Relaxed point defects in CaMg2 (P63/mmc)

Each is one defect in a periodic cell, named by the atoms that it adds and removes. Nearby atoms may have rearranged, and its site needn't be the most stable one. Unless it was free, the lattice is the bulk crystal's, which may come from another functional.

One interstitial H atom (Ca4HMg8), relaxed in r2SCAN with the lattice free:
13
Lattice="-3.0567 -5.3991 0 -6.2041 0.0524 0 0 0 -10.09" pbc="T T T"
Mg -6.201 0.039 -10.06
Ca -3.039 -1.77 -9.404
Mg -7.667 -4.441 -7.542
Mg -4.593 -4.446 -7.542
Mg -6.134 -1.777 -7.542
Ca -3.039 -1.77 -5.68
Mg -6.201 0.039 -5.023
Ca -6.18 -3.583 -4.357
Mg -3.141 -3.617 -2.497
H -5.021 -2.914 -2.497
Mg -1.631 -0.956 -2.497
Mg -4.69 -0.934 -2.497
Ca -6.18 -3.583 -0.636
